Relaxed structures from a DFT study of an N vacancy near the interface of pseudomorphic Al0.25Ga0.75N on GaN(0001)

They can include metastable forms and reference structures, such as a clean host or a free molecule. Learned potentials proposed many of the starting structures, and made any amorphous part.

A periodic cell (Al20Ga140N159, charge +3), relaxed in r2SCAN:
319
Lattice="12.7344 0 0 0 11.0283 0 0 0 25.7721" pbc="T T T"
N -0.001 1.841 0.705
N 3.178 1.837 0.661
N 6.366 1.838 0.708
N 9.554 1.837 0.661
N 1.587 4.595 0.706
N 4.772 4.578 0.703
N 7.96 4.578 0.703
N 11.145 4.595 0.706
N -0.001 7.355 0.661
N 3.168 7.36 0.702
N 6.366 7.352 0.712
N 9.564 7.36 0.702
N 1.59 10.109 0.705
N 4.76 10.118 0.703
N 7.972 10.118 0.702
N 11.142 10.109 0.705
Ga 4.733 6.41 1.25
Ga 1.589 0.921 1.313
Ga 4.763 0.933 1.311
Ga 7.968 0.933 1.311
Ga 11.142 0.921 1.313
Ga 3.17 3.663 1.311
Ga 6.366 3.669 1.321
Ga 9.562 3.663 1.311
Ga 12.733 3.673 1.326
Ga 1.574 6.432 1.311
Ga 7.998 6.41 1.25
Ga 11.158 6.432 1.311
Ga 3.172 9.196 1.321
Ga 6.366 9.237 1.25
Ga 9.56 9.196 1.321
Ga 12.733 9.187 1.313
N 1.59 0.918 3.281
N 4.773 0.922 3.285
N 7.959 0.922 3.285
N 11.142 0.918 3.281
N 3.18 3.675 3.284
N 6.366 3.676 3.294
N 9.552 3.675 3.284
N 12.733 3.676 3.291
N 1.588 6.433 3.284
N 4.754 6.421 3.281
N 7.977 6.421 3.282
N 11.143 6.433 3.284
N 3.182 9.191 3.293
N 6.366 9.213 3.282
N 9.55 9.191 3.293
N 12.733 9.19 3.282
Ga 6.366 7.352 3.435
Ga -0.001 1.837 3.91
Ga 3.172 1.835 3.901
Ga 6.366 1.834 3.909
Ga 9.56 1.835 3.901
Ga 1.585 4.594 3.907
Ga 4.77 4.574 3.894
Ga 7.962 4.574 3.894
Ga 11.147 4.594 3.907
Ga -0.001 7.358 3.901
Ga 3.163 7.361 3.894
Ga 9.569 7.361 3.894
Ga 1.582 10.114 3.911
Ga 4.756 10.121 3.894
Ga 7.976 10.121 3.894
Ga 11.15 10.114 3.911
N -0.001 1.836 5.873
N 3.169 1.831 5.865
N 6.366 1.84 5.879
N 9.563 1.83 5.865
N 1.59 4.6 5.875
N 4.779 4.58 5.867
N 7.954 4.58 5.867
N 11.142 4.6 5.875
N -0.001 7.368 5.865
N 3.177 7.366 5.866
N 9.555 7.366 5.866
N 1.594 10.106 5.875
N 4.76 10.111 5.867
N 7.972 10.111 5.867
N 11.138 10.106 5.875
Ga 1.575 0.911 6.523
Ga 11.157 0.911 6.523
Ga 4.75 0.97 6.527
Ga 7.982 0.97 6.527
Ga 3.136 3.634 6.525
Ga 9.595 3.634 6.525
Ga 6.366 3.664 6.544
Ga 12.733 3.666 6.521
Ga 1.538 6.427 6.524
Ga 11.194 6.427 6.525
Ga -0.001 9.202 6.524
Ga 3.163 9.202 6.543
Ga 9.569 9.202 6.543
Ga 4.444 6.242 6.647
Ga 8.288 6.242 6.647
Ga 6.366 9.57 6.648
N 1.59 0.92 8.469
N 4.774 0.915 8.468
N 7.958 0.915 8.468
N 11.142 0.92 8.469
N 3.185 3.678 8.467
N 6.366 3.672 8.48
N 9.547 3.678 8.467
N 12.733 3.679 8.47
N 1.593 6.435 8.467
N 4.769 6.429 8.48
N 7.963 6.429 8.479
N 11.139 6.435 8.467
N 3.18 9.191 8.48
N 6.366 9.196 8.48
N 9.552 9.191 8.48
N 12.733 9.19 8.47
Ga -0.001 1.84 9.127
Ga 3.172 1.835 9.131
Ga 6.366 1.826 9.137
Ga 9.56 1.835 9.131
Ga 1.586 4.594 9.131
Ga 11.146 4.594 9.131
Ga -0.001 7.359 9.131
Ga 6.366 7.351 9.119
Ga 1.577 10.119 9.132
Ga 11.155 10.119 9.132
Ga 4.774 4.559 9.159
Ga 7.958 4.559 9.159
Ga 3.152 7.372 9.158
Ga 9.58 7.372 9.158
Ga 4.741 10.123 9.159
Ga 7.991 10.123 9.159
N 6.366 7.352 11.043
N -0.001 1.836 11.068
N 3.184 1.838 11.065
N 6.366 1.834 11.072
N 9.549 1.838 11.065
N 1.594 4.597 11.068
N 4.773 4.596 11.079
N 7.959 4.596 11.079
N 11.138 4.597 11.068
N -0.001 7.352 11.065
N 3.183 7.35 11.079
N 9.55 7.35 11.079
N 1.589 10.111 11.071
N 4.776 10.11 11.08
N 7.956 10.11 11.08
N 11.144 10.111 11.071
Ga 1.589 0.921 11.728
Ga 4.771 0.925 11.736
Ga 7.961 0.925 11.736
Ga 11.143 0.921 11.728
Ga 3.176 3.672 11.733
Ga 6.366 3.671 11.728
Ga 9.556 3.672 11.733
Ga 12.733 3.674 11.715
Ga 1.584 6.43 11.733
Ga 4.776 6.435 11.732
Ga 7.956 6.435 11.732
Ga 11.148 6.43 11.733
Ga -0.001 9.189 11.729
Ga 3.176 9.194 11.727
Ga 6.366 9.188 11.732
Ga 9.556 9.194 11.727
N 12.733 3.677 13.648
N 1.622 0.937 13.672
N 4.744 0.937 13.676
N 7.988 0.937 13.676
N 11.11 0.937 13.672
N 3.182 3.641 13.674
N 9.549 3.641 13.674
N 6.366 3.676 13.655
N 1.56 6.451 13.674
N 4.807 6.452 13.671
N 7.925 6.452 13.671
N 11.172 6.451 13.674
N 3.182 9.19 13.654
N 6.366 9.152 13.671
N 9.549 9.19 13.654
N 12.733 9.155 13.673
Ga -0.001 1.839 14.301
Al 3.181 1.838 14.29
Ga 6.366 1.838 14.308
Al 9.551 1.838 14.29
Ga 1.589 4.594 14.304
Ga 4.774 4.595 14.305
Ga 7.958 4.595 14.305
Ga 11.143 4.594 14.304
Al -0.001 7.353 14.29
Ga 3.182 7.352 14.305
Al 6.366 7.352 14.293
Ga 9.55 7.352 14.305
Ga 1.589 10.111 14.304
Ga 4.774 10.109 14.305
Ga 7.958 10.109 14.305
Ga 11.143 10.111 14.304
N 3.183 1.838 16.175
N 9.549 1.838 16.175
N -0.001 1.874 16.247
N 1.56 4.577 16.249
N 4.805 4.579 16.25
N 7.927 4.578 16.25
N 11.172 4.577 16.249
N -0.001 7.352 16.175
N 3.183 7.387 16.249
N 6.366 7.352 16.177
N 9.549 7.387 16.249
N 1.622 10.091 16.249
N 4.744 10.091 16.25
N 7.988 10.091 16.25
N 11.11 10.091 16.249
N 6.366 1.874 16.252
Ga 1.597 0.923 16.857
Ga 4.767 0.922 16.859
Ga 7.965 0.923 16.859
Ga 11.135 0.923 16.857
Ga 3.182 3.669 16.858
Al 6.366 3.677 16.855
Ga 9.55 3.669 16.858
Al 12.733 3.676 16.852
Ga 1.584 6.437 16.858
Ga 4.781 6.437 16.861
Ga 7.951 6.437 16.861
Ga 11.148 6.437 16.858
Al 3.182 9.19 16.854
Ga 6.366 9.183 16.861
Al 9.549 9.19 16.854
Ga 12.733 9.183 16.858
N 6.366 3.677 18.744
N 12.733 3.676 18.74
N 3.183 9.19 18.743
N 9.549 9.19 18.743
N 1.623 0.938 18.809
N 4.741 0.937 18.812
N 7.99 0.937 18.812
N 11.108 0.938 18.809
N 3.183 3.639 18.811
N 9.549 3.639 18.811
N 1.558 6.452 18.811
N 4.808 6.453 18.814
N 7.924 6.452 18.814
N 11.174 6.453 18.811
N 6.366 9.152 18.814
N 12.733 9.152 18.809
Ga -0.001 1.845 19.41
Al 3.182 1.838 19.41
Ga 6.366 1.844 19.41
Al 9.55 1.838 19.41
Ga 1.584 4.592 19.41
Ga 4.779 4.593 19.413
Ga 7.953 4.592 19.413
Ga 11.147 4.592 19.41
Al -0.001 7.353 19.409
Ga 3.182 7.358 19.413
Al 6.366 7.352 19.415
Ga 9.55 7.358 19.413
Ga 1.596 10.107 19.41
Ga 4.769 10.106 19.413
Ga 7.963 10.106 19.413
Ga 11.136 10.107 19.41
N 3.182 1.838 21.3
N 9.55 1.838 21.3
N -0.001 7.353 21.3
N 6.366 7.352 21.31
N -0.001 1.876 21.37
N 6.366 1.876 21.371
N 1.557 4.576 21.37
N 4.806 4.578 21.376
N 7.926 4.578 21.376
N 11.175 4.576 21.37
N 3.183 7.389 21.375
N 9.549 7.389 21.375
N 1.623 10.091 21.37
N 4.743 10.09 21.376
N 7.989 10.09 21.376
N 11.109 10.091 21.37
Ga 1.596 0.923 21.962
Ga 4.767 0.925 21.96
Ga 7.965 0.925 21.96
Ga 11.136 0.923 21.962
Ga 3.179 3.668 21.96
Al 6.366 3.675 21.963
Ga 9.552 3.668 21.96
Al 12.733 3.675 21.964
Ga 1.582 6.435 21.96
Ga 4.78 6.437 21.968
Ga 7.952 6.437 21.968
Ga 11.15 6.435 21.96
Al 3.18 9.191 21.963
Ga 6.366 9.183 21.968
Al 9.552 9.191 21.963
Ga 12.733 9.183 21.961
N 1.624 0.939 23.927
N 4.738 0.942 23.927
N 7.993 0.942 23.927
N 11.108 0.939 23.927
N 3.179 3.635 23.927
N 9.553 3.635 23.927
N 6.366 3.673 23.864
N 12.733 3.676 23.864
N 1.553 6.452 23.926
N 4.809 6.454 23.945
N 7.923 6.453 23.945
N 11.178 6.452 23.926
N 6.366 9.15 23.945
N 12.733 9.15 23.927
N 3.179 9.192 23.863
N 9.553 9.192 23.864
Ga -0.001 1.842 24.512
Al 3.178 1.838 24.523
Ga 6.366 1.839 24.511
Al 9.554 1.838 24.523
Ga 1.585 4.593 24.511
Ga 4.774 4.583 24.501
Ga 7.958 4.583 24.501
Ga 11.147 4.593 24.511
Al -0.001 7.353 24.522
Ga 3.172 7.36 24.501
Al 6.366 7.352 24.53
Ga 9.56 7.36 24.501
Ga 1.589 10.11 24.511
Ga 4.762 10.114 24.501
Ga 7.97 10.114 24.501
Ga 11.143 10.11 24.511

A periodic cell (Al20Ga140N159, charge +3), relaxed in HSE06:
319
Lattice="12.7344 0 0 0 11.0283 0 0 0 25.7721" pbc="T T T"
N -0.001 1.841 0.704
N 3.178 1.837 0.662
N 6.366 1.839 0.708
N 9.554 1.837 0.662
N 1.587 4.595 0.706
N 4.772 4.577 0.701
N 7.96 4.577 0.701
N 11.145 4.595 0.706
N -0.001 7.355 0.661
N 3.167 7.361 0.7
N 6.366 7.353 0.722
N 9.565 7.361 0.7
N 1.59 10.109 0.705
N 4.759 10.12 0.701
N 7.973 10.12 0.701
N 11.142 10.109 0.705
Ga 4.728 6.408 1.245
Ga 8.003 6.408 1.245
Ga 6.366 9.243 1.245
Ga 1.589 0.921 1.311
Ga 4.763 0.934 1.309
Ga 7.968 0.934 1.309
Ga 11.143 0.921 1.311
Ga 3.169 3.663 1.308
Ga 6.366 3.669 1.32
Ga 9.563 3.663 1.308
Ga 12.733 3.673 1.325
Ga 1.574 6.433 1.308
Ga 11.158 6.433 1.308
Ga -0.001 9.188 1.311
Ga 3.172 9.196 1.32
Ga 9.56 9.196 1.32
N 1.59 0.918 3.281
N 4.773 0.923 3.285
N 7.959 0.923 3.285
N 11.142 0.918 3.281
N 3.18 3.675 3.284
N 6.366 3.678 3.295
N 9.551 3.675 3.284
N 12.733 3.676 3.292
N 1.589 6.434 3.283
N 4.754 6.422 3.277
N 7.978 6.422 3.278
N 11.143 6.434 3.283
N 3.183 9.19 3.294
N 6.366 9.214 3.278
N 9.549 9.191 3.294
N 12.733 9.19 3.282
Ga 6.366 7.353 3.398
Ga -0.001 1.837 3.909
Ga 3.172 1.836 3.899
Ga 6.366 1.834 3.908
Ga 9.56 1.836 3.899
Ga 1.586 4.595 3.906
Ga 4.77 4.576 3.892
Ga 7.962 4.576 3.893
Ga 11.146 4.595 3.906
Ga -0.001 7.359 3.899
Ga 3.164 7.361 3.892
Ga 9.568 7.361 3.892
Ga 1.583 10.114 3.91
Ga 4.758 10.121 3.893
Ga 7.974 10.121 3.893
Ga 11.15 10.114 3.91
N -0.001 1.837 5.874
N 3.167 1.831 5.865
N 6.366 1.84 5.88
N 9.565 1.83 5.865
N 1.591 4.602 5.876
N 4.778 4.581 5.868
N 7.955 4.581 5.869
N 11.141 4.602 5.875
N -0.001 7.369 5.865
N 3.178 7.365 5.867
N 9.554 7.365 5.867
N 1.595 10.105 5.876
N 4.761 10.112 5.868
N 7.97 10.112 5.868
N 11.138 10.105 5.876
Ga 1.575 0.91 6.522
Ga 11.157 0.91 6.522
Ga 4.747 0.972 6.525
Ga 7.985 0.972 6.525
Ga 3.135 3.632 6.523
Ga 9.596 3.632 6.523
Ga 6.366 3.665 6.545
Ga 12.733 3.667 6.521
Ga 1.536 6.429 6.523
Ga 11.196 6.429 6.523
Ga -0.001 9.203 6.523
Ga 3.164 9.202 6.544
Ga 9.568 9.202 6.544
Ga 4.429 6.233 6.655
Ga 8.304 6.233 6.655
Ga 6.366 9.589 6.655
N 1.59 0.92 8.47
N 4.774 0.915 8.468
N 7.958 0.915 8.469
N 11.142 0.92 8.47
N 3.185 3.679 8.467
N 6.366 3.673 8.482
N 9.547 3.679 8.467
N 12.733 3.679 8.471
N 1.594 6.436 8.467
N 4.769 6.429 8.481
N 7.963 6.429 8.481
N 11.138 6.436 8.467
N -0.001 9.191 8.471
N 3.181 9.191 8.482
N 6.366 9.197 8.481
N 9.551 9.191 8.482
Ga -0.001 1.84 9.127
Ga 3.173 1.836 9.131
Ga 6.366 1.826 9.137
Ga 9.56 1.836 9.131
Ga 1.586 4.595 9.13
Ga 11.146 4.595 9.131
Ga -0.001 7.359 9.131
Ga 6.366 7.352 9.121
Ga 1.578 10.119 9.133
Ga 11.155 10.119 9.133
Ga 4.774 4.559 9.162
Ga 7.958 4.559 9.162
Ga 3.152 7.372 9.161
Ga 9.58 7.373 9.161
Ga 4.741 10.124 9.162
Ga 7.991 10.124 9.162
N 6.366 7.353 11.045
N -0.001 1.836 11.069
N 3.184 1.839 11.067
N 6.366 1.834 11.074
N 9.548 1.839 11.067
N 1.594 4.598 11.07
N 4.773 4.596 11.083
N 7.96 4.596 11.082
N 11.138 4.598 11.07
N -0.001 7.352 11.066
N 3.183 7.351 11.082
N 9.55 7.351 11.082
N 1.589 10.111 11.073
N 4.776 10.111 11.083
N 7.956 10.111 11.083
N 11.144 10.111 11.073
Ga 1.59 0.922 11.729
Ga 4.771 0.925 11.737
Ga 7.961 0.926 11.737
Ga 11.142 0.922 11.729
Ga 3.175 3.672 11.735
Ga 6.366 3.671 11.73
Ga 9.556 3.672 11.735
Ga 12.733 3.675 11.715
Ga 1.584 6.431 11.735
Ga 4.776 6.435 11.734
Ga 7.956 6.435 11.734
Ga 11.148 6.431 11.735
Ga -0.001 9.189 11.731
Ga 3.175 9.194 11.729
Ga 6.366 9.188 11.735
Ga 9.556 9.194 11.729
N 12.733 3.677 13.649
N 1.621 0.937 13.674
N 4.745 0.937 13.679
N 7.987 0.937 13.679
N 11.111 0.937 13.674
N 3.182 3.642 13.677
N 9.549 3.642 13.677
N 6.366 3.676 13.658
N 1.561 6.451 13.677
N 4.806 6.452 13.674
N 7.926 6.452 13.674
N 11.171 6.451 13.677
N 3.182 9.191 13.657
N 6.366 9.153 13.674
N 9.55 9.191 13.657
N 12.733 9.156 13.676
Ga -0.001 1.841 14.303
Al 3.181 1.838 14.292
Ga 6.366 1.84 14.311
Al 9.551 1.838 14.292
Ga 1.587 4.594 14.306
Ga 4.775 4.595 14.308
Ga 7.957 4.594 14.308
Ga 11.145 4.594 14.306
Al -0.001 7.354 14.291
Ga 3.182 7.354 14.307
Al 6.366 7.352 14.295
Ga 9.55 7.354 14.308
Ga 1.591 10.11 14.307
Ga 4.772 10.108 14.308
Ga 7.96 10.108 14.308
Ga 11.141 10.11 14.307
N 3.183 1.839 16.177
N 9.549 1.839 16.177
N -0.001 1.873 16.249
N -0.001 7.353 16.177
N 6.366 7.353 16.179
N 6.366 1.874 16.255
N 1.56 4.578 16.252
N 4.804 4.579 16.253
N 7.927 4.579 16.253
N 11.171 4.578 16.252
N 3.183 7.387 16.252
N 9.549 7.387 16.252
N 1.621 10.092 16.252
N 4.745 10.091 16.253
N 7.987 10.092 16.253
N 11.111 10.092 16.252
Ga 1.597 0.924 16.859
Ga 4.766 0.923 16.861
Ga 7.966 0.923 16.861
Ga 11.134 0.924 16.859
Ga 3.182 3.668 16.86
Al 6.366 3.677 16.857
Ga 9.55 3.668 16.86
Al 12.733 3.676 16.854
Ga 1.583 6.438 16.86
Ga 4.782 6.438 16.863
Ga 7.95 6.438 16.863
Ga 11.149 6.438 16.86
Ga -0.001 9.182 16.859
Al 3.182 9.191 16.856
Ga 6.366 9.182 16.863
Al 9.549 9.191 16.856
N 6.366 3.678 18.747
N 12.733 3.676 18.742
N 3.183 9.19 18.746
N 9.549 9.19 18.746
N 1.623 0.938 18.811
N 4.742 0.937 18.814
N 7.99 0.937 18.814
N 11.109 0.938 18.811
N 3.183 3.64 18.813
N 9.549 3.64 18.813
N 1.559 6.452 18.813
N 4.807 6.453 18.816
N 7.925 6.453 18.816
N 11.173 6.453 18.813
N 6.366 9.152 18.816
N 12.733 9.154 18.811
Ga -0.001 1.846 19.41
Al 3.182 1.838 19.41
Ga 6.366 1.846 19.411
Al 9.55 1.838 19.41
Ga 1.583 4.591 19.41
Ga 4.78 4.592 19.414
Ga 7.952 4.592 19.414
Ga 11.149 4.591 19.41
Al -0.001 7.353 19.41
Ga 3.183 7.36 19.414
Al 6.366 7.353 19.416
Ga 9.55 7.36 19.414
Ga 1.597 10.107 19.41
Ga 4.768 10.105 19.414
Ga 7.964 10.106 19.414
Ga 11.135 10.106 19.41
N 3.182 1.838 21.302
N 9.55 1.838 21.302
N -0.001 7.353 21.301
N 6.366 7.353 21.312
N -0.001 1.875 21.371
N 6.366 1.876 21.372
N 1.558 4.577 21.37
N 4.806 4.579 21.378
N 7.926 4.579 21.378
N 11.174 4.577 21.371
N 3.184 7.389 21.377
N 9.549 7.389 21.377
N 1.622 10.092 21.37
N 4.744 10.091 21.378
N 7.988 10.091 21.378
N 11.11 10.091 21.37
Ga 1.597 0.924 21.961
Ga 4.766 0.926 21.96
Ga 7.966 0.926 21.96
Ga 11.135 0.923 21.961
Ga 3.179 3.667 21.96
Al 6.366 3.675 21.963
Ga 9.553 3.667 21.96
Al 12.733 3.676 21.964
Ga 1.581 6.436 21.959
Ga 4.781 6.438 21.968
Ga 7.951 6.438 21.968
Ga 11.151 6.436 21.96
Al 3.18 9.192 21.963
Ga 6.366 9.182 21.968
Al 9.552 9.192 21.963
Ga 12.733 9.183 21.961
N 1.623 0.939 23.927
N 4.739 0.943 23.927
N 7.993 0.943 23.927
N 11.108 0.939 23.927
N 3.179 3.636 23.926
N 9.553 3.636 23.926
N 6.366 3.673 23.865
N 12.733 3.676 23.864
N 1.554 6.452 23.926
N 4.809 6.454 23.947
N 7.923 6.454 23.947
N 11.178 6.452 23.926
N 3.179 9.193 23.864
N 6.366 9.15 23.947
N 9.553 9.193 23.864
N 12.733 9.151 23.927
Ga -0.001 1.843 24.511
Al 3.178 1.838 24.521
Ga 6.366 1.84 24.509
Al 9.554 1.838 24.521
Ga 1.584 4.593 24.51
Ga 4.775 4.582 24.499
Ga 7.957 4.582 24.499
Ga 11.148 4.593 24.51
Al -0.001 7.354 24.521
Ga 3.171 7.361 24.499
Al 6.366 7.353 24.532
Ga 9.561 7.361 24.499
Ga 1.59 10.11 24.51
Ga 4.76 10.114 24.499
Ga 7.971 10.114 24.499
Ga 11.142 10.11 24.51

A periodic cell (Al20Ga140N159, charge +2, net moment 1 μB), relaxed in HSE06:
319
Lattice="12.7344 0 0 0 11.0283 0 0 0 25.7721" pbc="T T T"
N -0.001 1.841 0.708
N 3.18 1.838 0.665
N 6.366 1.84 0.71
N 9.552 1.838 0.665
N 1.588 4.595 0.709
N 4.774 4.587 0.708
N 7.958 4.587 0.708
N 11.144 4.595 0.709
N -0.001 7.354 0.664
N 3.175 7.358 0.707
N 6.366 7.353 0.689
N 9.557 7.358 0.707
N 1.591 10.109 0.708
N 4.766 10.114 0.708
N 7.966 10.114 0.708
N 11.141 10.109 0.708
Ga 1.592 0.922 1.32
Ga 4.766 0.929 1.318
Ga 7.966 0.929 1.318
Ga 11.14 0.922 1.32
Ga 3.175 3.667 1.318
Ga 6.366 3.672 1.329
Ga 9.557 3.667 1.318
Ga 12.733 3.674 1.333
Ga 1.579 6.434 1.318
Ga 4.755 6.423 1.277
Ga 7.977 6.423 1.277
Ga 11.153 6.434 1.318
Ga -0.001 9.187 1.319
Ga 3.176 9.194 1.329
Ga 6.366 9.213 1.277
Ga 9.556 9.194 1.329
N 1.592 0.92 3.286
N 4.773 0.92 3.288
N 7.959 0.92 3.288
N 11.14 0.92 3.286
N 3.182 3.675 3.288
N 6.366 3.676 3.296
N 9.55 3.676 3.288
N 12.733 3.677 3.295
N 1.589 6.434 3.288
N 4.764 6.427 3.289
N 7.968 6.427 3.29
N 11.142 6.434 3.288
N -0.001 9.189 3.286
N 3.182 9.191 3.295
N 6.366 9.203 3.29
N 9.55 9.191 3.295
Ga 6.366 7.353 3.626
Ga -0.001 1.838 3.917
Ga 3.176 1.837 3.914
Ga 6.366 1.834 3.916
Ga 9.556 1.837 3.914
Ga 1.588 4.595 3.916
Ga 4.772 4.579 3.907
Ga 7.96 4.579 3.907
Ga 11.144 4.595 3.916
Ga -0.001 7.356 3.914
Ga 3.167 7.36 3.907
Ga 9.566 7.361 3.907
Ga 1.584 10.114 3.917
Ga 4.759 10.118 3.907
Ga 7.973 10.118 3.907
Ga 11.148 10.114 3.917
N -0.001 1.838 5.878
N 3.18 1.835 5.876
N 6.366 1.839 5.88
N 9.552 1.835 5.876
N 1.592 4.598 5.879
N 4.782 4.594 5.874
N 7.95 4.594 5.874
N 11.14 4.599 5.879
N -0.001 7.36 5.876
N 3.187 7.361 5.873
N 9.546 7.361 5.873
N 1.593 10.108 5.878
N 4.77 10.103 5.874
N 7.962 10.104 5.874
N 11.139 10.108 5.878
Ga 1.583 0.917 6.522
Ga 4.764 0.945 6.527
Ga 7.968 0.945 6.527
Ga 11.149 0.917 6.522
Ga 3.158 3.656 6.525
Ga 6.366 3.667 6.536
Ga 9.574 3.657 6.525
Ga 12.733 3.671 6.521
Ga 1.563 6.427 6.525
Ga 11.168 6.428 6.525
Ga 3.169 9.198 6.535
Ga 9.563 9.199 6.535
Ga 12.733 9.198 6.523
Ga 4.606 6.337 6.59
Ga 8.124 6.338 6.59
Ga 6.366 9.381 6.59
N 1.591 0.92 8.472
N 4.775 0.916 8.472
N 7.957 0.916 8.472
N 11.141 0.92 8.472
N 3.185 3.678 8.471
N 6.366 3.674 8.479
N 9.547 3.678 8.471
N 12.733 3.679 8.474
N 1.593 6.435 8.471
N 4.774 6.433 8.477
N 7.957 6.433 8.477
N 11.139 6.435 8.471
N -0.001 9.191 8.473
N 3.182 9.191 8.479
N 6.366 9.19 8.478
N 9.55 9.191 8.479
Ga -0.001 1.839 9.122
Ga 3.177 1.837 9.124
Ga 6.366 1.83 9.13
Ga 9.555 1.837 9.124
Ga 1.589 4.595 9.125
Ga 4.774 4.574 9.141
Ga 7.958 4.574 9.141
Ga 11.143 4.595 9.125
Ga -0.001 7.357 9.123
Ga 3.163 7.364 9.14
Ga 6.366 7.352 9.125
Ga 9.569 7.364 9.14
Ga 1.582 10.116 9.126
Ga 4.755 10.118 9.141
Ga 7.978 10.118 9.141
Ga 11.15 10.116 9.126
N -0.001 1.836 11.069
N 3.184 1.839 11.065
N 6.366 1.835 11.072
N 9.549 1.839 11.065
N 1.594 4.597 11.07
N 4.773 4.597 11.075
N 7.96 4.598 11.075
N 11.138 4.597 11.07
N 3.183 7.35 11.075
N 9.549 7.35 11.075
N -0.001 7.352 11.065
N 6.366 7.352 11.056
N 1.589 10.111 11.071
N 4.777 10.11 11.075
N 7.955 10.11 11.075
N 11.143 10.111 11.071
Ga 1.591 0.921 11.722
Ga 4.771 0.923 11.726
Ga 7.961 0.923 11.726
Ga 11.141 0.921 11.721
Ga 3.179 3.673 11.725
Ga 6.366 3.674 11.717
Ga 9.553 3.673 11.725
Ga 12.733 3.675 11.709
Ga 1.586 6.432 11.724
Ga 4.776 6.435 11.726
Ga 7.956 6.435 11.726
Ga 11.146 6.432 11.724
Ga -0.001 9.189 11.722
Ga 3.179 9.193 11.716
Ga 6.366 9.188 11.726
Ga 9.553 9.193 11.716
N 12.733 3.677 13.648
N 1.621 0.937 13.672
N 4.744 0.936 13.674
N 7.987 0.937 13.674
N 11.111 0.937 13.672
N 3.183 3.642 13.673
N 9.549 3.642 13.673
N 6.366 3.676 13.652
N 1.561 6.451 13.673
N 4.805 6.452 13.672
N 7.926 6.451 13.672
N 11.171 6.451 13.673
N 3.182 9.191 13.651
N 6.366 9.155 13.673
N 9.549 9.191 13.651
N 12.733 9.156 13.673
Ga -0.001 1.841 14.297
Al 3.182 1.838 14.284
Ga 6.366 1.84 14.301
Al 9.55 1.838 14.284
Ga 1.588 4.594 14.299
Ga 4.775 4.594 14.3
Ga 7.957 4.594 14.3
Ga 11.144 4.594 14.299
Al -0.001 7.353 14.284
Ga 3.182 7.354 14.3
Al 6.366 7.352 14.287
Ga 9.55 7.354 14.3
Ga 1.591 10.11 14.299
Ga 4.772 10.108 14.3
Ga 7.96 10.109 14.3
Ga 11.14 10.11 14.299
N 3.183 1.839 16.174
N 9.549 1.839 16.174
N -0.001 1.873 16.247
N 6.366 1.873 16.25
N 1.56 4.578 16.248
N 4.804 4.579 16.249
N 7.927 4.579 16.249
N 11.171 4.578 16.248
N -0.001 7.353 16.173
N 3.183 7.387 16.249
N 6.366 7.353 16.175
N 9.549 7.387 16.249
N 1.621 10.092 16.248
N 4.744 10.092 16.249
N 7.987 10.092 16.249
N 11.111 10.092 16.248
Al 12.733 3.676 16.85
Ga 1.598 0.924 16.854
Ga 4.766 0.923 16.856
Ga 7.966 0.924 16.856
Ga 11.134 0.924 16.854
Ga 3.182 3.668 16.855
Al 6.366 3.677 16.852
Ga 9.55 3.668 16.855
Ga 1.583 6.438 16.855
Ga 4.782 6.438 16.857
Ga 7.95 6.438 16.857
Ga 11.149 6.438 16.855
Al 3.182 9.191 16.851
Ga 6.366 9.182 16.857
Al 9.55 9.191 16.851
Ga 12.733 9.182 16.854
N 6.366 3.677 18.743
N 12.733 3.676 18.74
N 3.183 9.19 18.742
N 9.549 9.19 18.742
N 1.623 0.938 18.809
N 4.742 0.938 18.81
N 7.99 0.938 18.81
N 11.109 0.938 18.809
N 3.183 3.639 18.81
N 9.549 3.639 18.81
N 1.559 6.452 18.81
N 4.807 6.452 18.812
N 7.925 6.452 18.812
N 11.173 6.453 18.81
N 6.366 9.153 18.812
N 12.733 9.153 18.809
Ga -0.001 1.846 19.41
Al 3.182 1.838 19.409
Ga 6.366 1.846 19.41
Al 9.55 1.838 19.409
Ga 1.583 4.591 19.41
Ga 4.781 4.592 19.412
Ga 7.951 4.592 19.412
Ga 11.148 4.592 19.41
Al -0.001 7.353 19.409
Ga 3.182 7.36 19.412
Al 6.366 7.353 19.413
Ga 9.55 7.36 19.412
Ga 1.597 10.106 19.41
Ga 4.768 10.106 19.412
Ga 7.964 10.106 19.412
Ga 11.135 10.106 19.41
N 3.182 1.839 21.301
N 9.55 1.839 21.301
N -0.001 7.353 21.301
N 6.366 7.353 21.307
N -0.001 1.876 21.37
N 6.366 1.876 21.371
N 1.558 4.577 21.37
N 4.806 4.578 21.374
N 7.926 4.578 21.374
N 11.174 4.577 21.37
N 3.183 7.389 21.373
N 9.549 7.389 21.373
N 1.623 10.091 21.37
N 4.743 10.091 21.374
N 7.989 10.091 21.374
N 11.11 10.091 21.37
Ga 1.597 0.924 21.965
Ga 4.766 0.925 21.964
Ga 7.966 0.925 21.964
Ga 11.135 0.924 21.965
Ga 3.18 3.668 21.964
Al 6.366 3.676 21.967
Ga 9.551 3.668 21.964
Al 12.733 3.676 21.967
Ga 1.582 6.437 21.964
Ga 4.781 6.438 21.968
Ga 7.951 6.438 21.968
Ga 11.15 6.437 21.964
Ga -0.001 9.182 21.965
Al 3.181 9.191 21.966
Ga 6.366 9.183 21.968
Al 9.551 9.191 21.966
N 1.624 0.939 23.928
N 4.739 0.941 23.929
N 7.993 0.941 23.929
N 11.108 0.939 23.928
N 3.18 3.636 23.928
N 9.551 3.636 23.928
N 6.366 3.675 23.867
N 12.733 3.676 23.866
N 1.555 6.452 23.928
N 4.808 6.454 23.938
N 7.924 6.453 23.938
N 11.177 6.453 23.928
N 3.18 9.192 23.866
N 6.366 9.151 23.938
N 9.551 9.192 23.866
N 12.733 9.151 23.928
Ga -0.001 1.844 24.518
Al 3.18 1.838 24.528
Ga 6.366 1.841 24.517
Al 9.552 1.838 24.528
Ga 1.585 4.593 24.517
Ga 4.776 4.587 24.511
Ga 7.956 4.587 24.511
Ga 11.147 4.593 24.517
Al -0.001 7.354 24.528
Ga 3.176 7.359 24.511
Al 6.366 7.353 24.529
Ga 9.556 7.359 24.511
Ga 1.592 10.109 24.517
Ga 4.765 10.111 24.511
Ga 7.967 10.111 24.511
Ga 11.14 10.109 24.517
